Relaxed structures from a DFT study of the etch step (*Ge)2(*SiH)GeH + HF(g) → (*Ge)(*SiH)GeHF + *GeH (HF breaking the Ge-Ge back bond) on Si0.5Ge0.5(100)-(2×1), with one H on each dimer atom

They can include metastable forms and reference structures, such as a clean host or a free molecule. Learned potentials proposed many of the starting structures, and made any amorphous part.

A slab (FGe28H25Si28), relaxed in r2SCAN+rVV10 with the first 32 atoms held:
82
Lattice="11.0667 0 0 0 11.0667 0 0 0 25" pbc="T T F"
H 3.598 0.842 6.015
H 9.121 0.841 6.005
H 4.704 1.916 6.021
H 10.257 1.954 6.036
H 0.807 3.582 6.037
H 6.372 3.599 6.016
H 1.93 4.685 6.029
H 7.483 4.721 6.046
H 9.133 6.326 6.044
H 3.584 6.371 6
H 4.724 7.489 6.036
H 10.237 7.505 6.044
H 0.831 9.102 6.049
H 6.342 9.119 6.042
H 1.928 10.234 6.016
H 7.467 10.225 6.018
Ge 2.767 0 6.959
Ge 8.3 0 6.959
Si 0 2.767 6.959
Ge 5.533 2.767 6.959
Ge 2.767 5.533 6.959
Si 8.3 5.533 6.959
Si 0 8.3 6.959
Si 5.533 8.3 6.959
Si 1.383 1.383 8.343
Ge 6.917 1.383 8.343
Si 4.15 4.15 8.343
Ge 9.683 4.15 8.343
Si 1.383 6.917 8.343
Si 6.917 6.917 8.343
Ge 4.15 9.683 8.343
Ge 9.683 9.683 8.343
Si 2.725 2.806 9.675
Si 0.051 5.511 9.702
Ge 5.534 5.533 9.721
Ge 2.754 8.278 9.74
Si 8.257 8.304 9.688
Si 5.549 11.047 9.715
Ge 11.063 0.047 9.76
Ge 8.332 2.741 9.786
Ge 4.119 1.385 10.986
Ge 9.664 6.898 10.984
Si 1.367 4.126 11.136
Si 6.932 4.161 11.061
Si 1.398 9.703 11.052
Si 9.712 1.399 11.23
Ge 4.162 6.92 11.22
Ge 6.908 9.669 11.17
Ge 5.542 2.768 12.369
Si 8.28 5.542 12.357
Ge 11.057 8.323 12.354
Si 2.767 11.058 12.354
Si 0.034 2.764 12.581
Ge 2.732 5.489 12.613
Si 5.534 8.311 12.639
Ge 8.336 11.064 12.64
Si 1.457 1.287 13.821
Si 6.978 6.832 13.838
Si 4.081 9.78 13.837
Ge 6.827 1.434 13.949
Ge 4.228 4.073 13.943
Ge 9.626 4.233 13.855
Ge 1.291 6.988 13.921
Si 9.792 9.617 13.897
Si 4.989 0.458 15.121
Ge 3.255 2.179 15.143
Si 6.065 5.071 15.116
Si 10.536 6.042 15.13
Ge 8.811 7.772 15.079
Ge 2.267 8.877 15.12
Si 0.513 10.591 15.075
Ge 7.777 3.318 15.173
H 5.316 0.042 16.513
H 5.716 5.495 16.504
H 10.859 5.665 16.536
H 8.386 8.162 16.525
H 0.167 10.995 16.467
H 2.824 2.527 16.576
H 8.189 2.986 16.613
H 2.666 8.53 16.564
H 8.281 9.949 16.607
F 8.202 10.878 16.596

A slab (FGe28H25Si28), relaxed in r2SCAN+rVV10 with the first 32 atoms held:
82
Lattice="11.0667 0 0 0 11.0667 0 0 0 25" pbc="T T F"
H 3.598 0.842 6.015
H 9.121 0.841 6.005
H 4.704 1.916 6.021
H 10.257 1.954 6.036
H 0.807 3.582 6.037
H 6.372 3.599 6.016
H 1.93 4.685 6.029
H 7.483 4.721 6.046
H 9.133 6.326 6.044
H 3.584 6.371 6
H 4.724 7.489 6.036
H 10.237 7.505 6.044
H 0.831 9.102 6.049
H 6.342 9.119 6.042
H 1.928 10.234 6.016
H 7.467 10.225 6.018
Ge 2.767 0 6.959
Ge 8.3 0 6.959
Si 0 2.767 6.959
Ge 5.533 2.767 6.959
Ge 2.767 5.533 6.959
Si 8.3 5.533 6.959
Si 0 8.3 6.959
Si 5.533 8.3 6.959
Si 1.383 1.383 8.343
Ge 6.917 1.383 8.343
Si 4.15 4.15 8.343
Ge 9.683 4.15 8.343
Si 1.383 6.917 8.343
Si 6.917 6.917 8.343
Ge 4.15 9.683 8.343
Ge 9.683 9.683 8.343
Si 2.725 2.807 9.674
Si 0.051 5.512 9.702
Ge 5.534 5.533 9.722
Ge 2.754 8.277 9.742
Si 8.258 8.304 9.687
Si 5.549 11.048 9.714
Ge 11.064 0.046 9.76
Ge 8.332 2.741 9.787
Ge 4.116 1.383 10.984
Ge 9.667 6.901 10.983
Si 1.369 4.128 11.135
Si 6.932 4.161 11.062
Si 1.396 9.702 11.055
Si 9.714 1.399 11.23
Ge 4.163 6.918 11.222
Ge 6.906 9.667 11.168
Ge 5.529 2.775 12.368
Si 8.28 5.546 12.353
Ge 11.053 8.325 12.36
Si 2.767 11.057 12.355
Si 0.043 2.759 12.578
Ge 2.731 5.489 12.618
Si 5.536 8.309 12.638
Ge 8.34 11.058 12.636
Si 1.465 1.289 13.825
Ge 9.65 4.249 13.842
Si 6.99 6.843 13.838
Si 4.083 9.78 13.834
Ge 6.817 1.427 13.933
Ge 1.289 6.99 13.925
Si 9.783 9.608 13.911
Ge 4.219 4.069 13.958
Si 4.988 0.451 15.127
Ge 7.774 3.337 15.114
Si 6.058 5.088 15.106
Si 10.527 6.059 15.136
Ge 8.797 7.785 15.119
Ge 2.268 8.879 15.121
Si 0.511 10.592 15.069
Ge 3.257 2.173 15.166
H 5.347 0.005 16.502
H 5.745 5.495 16.506
H 10.863 5.653 16.532
H 8.371 8.153 16.548
H 0.165 11.002 16.463
H 2.813 2.518 16.592
H 8.172 3 16.581
H 2.666 8.536 16.565
H 6.562 2.784 17.429
F 5.655 2.664 17.598

A slab (FGe28H25Si28), relaxed in r2SCAN+rVV10 with the first 32 atoms held:
82
Lattice="11.0667 0 0 0 11.0667 0 0 0 25" pbc="T T F"
H 3.598 0.842 6.015
H 9.121 0.841 6.005
H 4.704 1.916 6.021
H 10.257 1.954 6.036
H 0.807 3.582 6.037
H 6.372 3.599 6.016
H 1.93 4.685 6.029
H 7.483 4.721 6.046
H 9.133 6.326 6.044
H 3.584 6.371 6
H 4.724 7.489 6.036
H 10.237 7.505 6.044
H 0.831 9.102 6.049
H 6.342 9.119 6.042
H 1.928 10.234 6.016
H 7.467 10.225 6.018
Ge 2.767 0 6.959
Ge 8.3 0 6.959
Si 0 2.767 6.959
Ge 5.533 2.767 6.959
Ge 2.767 5.533 6.959
Si 8.3 5.533 6.959
Si 0 8.3 6.959
Si 5.533 8.3 6.959
Si 1.383 1.383 8.343
Ge 6.917 1.383 8.343
Si 4.15 4.15 8.343
Ge 9.683 4.15 8.343
Si 1.383 6.917 8.343
Si 6.917 6.917 8.343
Ge 4.15 9.683 8.343
Ge 9.683 9.683 8.343
Si 2.725 2.806 9.675
Si 0.05 5.512 9.701
Ge 5.534 5.533 9.721
Ge 2.755 8.278 9.741
Si 8.257 8.304 9.688
Si 5.549 11.047 9.714
Ge 11.064 0.046 9.76
Ge 8.332 2.741 9.787
Ge 4.12 1.385 10.986
Ge 9.663 6.897 10.983
Si 1.367 4.128 11.134
Si 6.932 4.162 11.061
Si 1.397 9.702 11.054
Si 9.713 1.397 11.23
Ge 4.164 6.92 11.222
Ge 6.906 9.67 11.17
Ge 5.542 2.769 12.369
Si 8.278 5.544 12.356
Ge 11.054 8.321 12.355
Si 2.77 11.056 12.356
Si 0.032 2.767 12.578
Ge 2.732 5.489 12.613
Si 5.539 8.308 12.642
Ge 8.336 11.063 12.64
Si 1.463 1.297 13.817
Si 6.99 6.84 13.844
Si 4.086 9.781 13.841
Ge 6.832 1.439 13.949
Ge 4.229 4.075 13.943
Ge 9.626 4.237 13.852
Ge 1.283 6.98 13.92
Si 9.773 9.597 13.899
Si 0.52 10.577 15.033
Si 4.999 0.456 15.124
Ge 3.263 2.178 15.147
Si 6.064 5.079 15.112
Si 10.523 6.047 15.131
Ge 8.8 7.779 15.124
Ge 2.273 8.863 15.119
Ge 7.775 3.328 15.17
H 0.158 10.99 16.438
H 5.339 0.04 16.514
H 5.714 5.495 16.501
H 10.87 5.65 16.527
H 9.435 0.026 16.589
F 8.509 0.122 16.605
H 2.824 2.525 16.579
H 8.185 3.009 16.614
H 8.382 8.153 16.552
H 2.651 8.54 16.573

A slab (FGe28H25Si28), relaxed in r2SCAN+rVV10 with the first 32 atoms held:
82
Lattice="11.0667 0 0 0 11.0667 0 0 0 25" pbc="T T F"
H 3.598 0.842 6.015
H 9.121 0.841 6.005
H 4.704 1.916 6.021
H 10.257 1.954 6.036
H 0.807 3.582 6.037
H 6.372 3.599 6.016
H 1.93 4.685 6.029
H 7.483 4.721 6.046
H 9.133 6.326 6.044
H 3.584 6.371 6
H 4.724 7.489 6.036
H 10.237 7.505 6.044
H 0.831 9.102 6.049
H 6.342 9.119 6.042
H 1.928 10.234 6.016
H 7.467 10.225 6.018
Ge 2.767 0 6.959
Ge 8.3 0 6.959
Si 0 2.767 6.959
Ge 5.533 2.767 6.959
Ge 2.767 5.533 6.959
Si 8.3 5.533 6.959
Si 0 8.3 6.959
Si 5.533 8.3 6.959
Si 1.383 1.383 8.343
Ge 6.917 1.383 8.343
Si 4.15 4.15 8.343
Ge 9.683 4.15 8.343
Si 1.383 6.917 8.343
Si 6.917 6.917 8.343
Ge 4.15 9.683 8.343
Ge 9.683 9.683 8.343
Si 2.714 2.811 9.69
Si 0.047 5.51 9.713
Ge 5.539 5.535 9.722
Ge 2.755 8.278 9.739
Si 8.27 8.273 9.675
Si 5.542 11.058 9.706
Ge 11.065 0.058 9.757
Ge 8.336 2.744 9.788
Ge 4.13 1.407 10.998
Ge 9.662 6.881 11.015
Si 1.403 9.719 11.041
Si 6.952 4.178 11.064
Ge 6.897 9.631 11.098
Si 9.709 1.4 11.236
Si 1.337 4.122 11.17
Ge 4.161 6.913 11.218
Ge 0.006 8.332 12.34
Si 2.764 0.013 12.353
Ge 5.575 2.793 12.375
Si 8.264 5.539 12.419
Ge 8.339 10.976 12.537
Ge 2.743 5.478 12.619
Si 5.524 8.339 12.607
Si 11.055 2.765 12.653
Si 1.47 1.303 13.844
Ge 6.819 1.293 13.81
Si 6.975 6.919 13.836
Si 4.077 9.796 13.825
Ge 1.33 7.021 13.894
Si 9.801 9.622 13.876
Ge 4.26 4.073 13.961
Ge 9.602 4.281 13.988
H 7.801 2.14 14.611
Si 5.019 0.441 15.109
Si 10.585 6.139 15.122
Ge 8.817 7.834 15.109
Ge 2.278 8.895 15.113
Si 0.515 10.6 15.067
Ge 3.294 2.173 15.162
Si 5.904 5.321 15.182
Ge 7.918 4.149 15.865
H 5.334 5.927 16.423
H 5.405 0.014 16.483
H 10.943 5.785 16.525
H 8.396 8.217 16.536
H 0.149 10.992 16.46
H 2.877 2.515 16.599
H 2.677 8.537 16.553
F 7.563 2.675 16.764
H 8.57 4.974 16.998

A slab (FGe28H25Si28), relaxed in r2SCAN+rVV10 with the first 32 atoms held:
82
Lattice="11.0667 0 0 0 11.0667 0 0 0 25" pbc="T T F"
H 3.598 0.842 6.015
H 9.121 0.841 6.006
H 4.704 1.916 6.021
H 10.257 1.954 6.036
H 0.807 3.582 6.037
H 6.372 3.599 6.017
H 1.93 4.685 6.029
H 7.483 4.721 6.046
H 9.133 6.326 6.044
H 3.584 6.371 6
H 4.724 7.488 6.036
H 10.237 7.505 6.044
H 0.831 9.102 6.049
H 6.342 9.119 6.042
H 1.928 10.234 6.017
H 7.467 10.225 6.018
Ge 2.767 0 6.959
Ge 8.3 0 6.959
Si 0 2.767 6.959
Ge 5.533 2.767 6.959
Ge 2.767 5.533 6.959
Si 8.3 5.533 6.959
Si 0 8.3 6.959
Si 5.533 8.3 6.959
Si 1.383 1.383 8.343
Ge 6.917 1.383 8.343
Si 4.15 4.15 8.343
Ge 9.683 4.15 8.343
Si 1.383 6.917 8.343
Si 6.917 6.917 8.343
Ge 4.15 9.683 8.343
Ge 9.683 9.683 8.343
Si 2.755 2.794 9.66
Si 0.039 5.52 9.694
Ge 5.532 5.53 9.722
Ge 2.753 8.277 9.74
Si 8.253 8.314 9.703
Si 5.552 11.05 9.724
Ge 11.054 0.045 9.759
Ge 8.33 2.737 9.788
Ge 4.137 1.388 11.012
Ge 9.644 6.891 10.999
Si 1.383 9.696 11.046
Si 1.401 4.135 11.065
Si 6.921 4.147 11.063
Si 9.715 1.406 11.236
Ge 4.169 6.924 11.219
Ge 6.911 9.696 11.206
Si 2.765 11.039 12.341
Ge 5.542 2.793 12.422
Si 8.264 5.506 12.368
Ge 11.028 8.332 12.36
Si 0.115 2.77 12.49
Ge 2.692 5.509 12.578
Si 5.547 8.296 12.65
Ge 8.34 0.041 12.711
Ge 9.759 4.237 13.742
Si 1.445 1.268 13.79
Si 4.047 9.736 13.821
Ge 4.138 4.09 13.93
Si 6.987 6.805 13.861
Ge 1.255 6.983 13.915
Si 9.764 9.593 13.936
Ge 6.78 1.466 14.06
H 8.924 3.213 14.507
Si 4.914 0.41 15.106
Ge 3.208 2.164 15.135
Si 10.529 6.01 15.14
Ge 8.802 7.742 15.138
Ge 2.24 8.856 15.115
Si 0.5 10.585 15.068
Si 5.824 5.229 15.181
Ge 6.93 3.185 15.881
H 5.284 5.856 16.425
H 5.236 0.001 16.504
H 10.893 5.593 16.521
H 0.175 11.018 16.458
H 2.77 2.512 16.565
H 8.379 8.104 16.569
H 2.651 8.514 16.555
F 8.443 3.471 16.738
H 6.076 2.603 17.032
